Relaxed structures: I41/amd WB(001) on Fm-3m TaN(100)

1 cell of WB(001) on 1 of TaN(100), with [100] along [011]; the film is strained by −0.7% and −0.7% in the plane and +0.7% along its normal. The learned potential PET-MAD placed the film on the substrate, for up to three pairs of terminations. DFT then relaxed up to 6 Å on each side of the interface, with the rest of the substrate held and the rest of the film rigid, and the same atoms of each slab alone.

The interface (6 B, 6 N, 6 Ta and 6 W atoms), relaxed in r2SCAN+rVV10:
24
Lattice="3.1032 0 0 0 3.1032 0 0 0 38.4" pbc="T T F"
N 2.826 3.003 6.717
Ta 1.272 1.448 7.078
Ta 2.865 3.025 9.003
N 1.314 1.476 9.255
N 2.802 3.011 11.258
Ta 1.259 1.462 11.469
Ta 3.097 0.122 13.481
N 1.547 1.676 13.586
Ta 1.477 1.594 15.739
N 3.064 0.067 15.776
N 1.528 1.638 17.762
Ta 3.082 0.089 18.406
B 3.081 1.64 20.216
W 1.529 0.088 20.852
W 3.082 1.639 22.623
B 1.531 0.087 23.345
B 3.083 0.086 24.382
W 1.532 1.638 25.078
W 3.083 0.086 26.866
B 1.531 1.639 27.57
B 1.53 0.088 28.655
W 3.083 1.639 29.295
W 1.531 0.087 31.123
B 3.082 1.639 31.611

The strained slab of I41/amd WB(001) alone (6 B and 6 W atoms), relaxed in r2SCAN+rVV10:
12
Lattice="3.1032 0 0 0 3.1032 0 0 0 25.6" pbc="T T F"
B 2.917 1.5 7.167
W 1.366 3.051 7.638
W 2.917 1.5 9.467
B 1.366 3.051 10.138
B 2.917 3.051 11.201
W 1.366 1.5 11.892
W 2.918 3.051 13.689
B 1.366 1.501 14.392
B 1.365 3.053 15.478
W 2.918 1.501 16.117
W 1.365 3.053 17.945
B 2.917 1.502 18.433
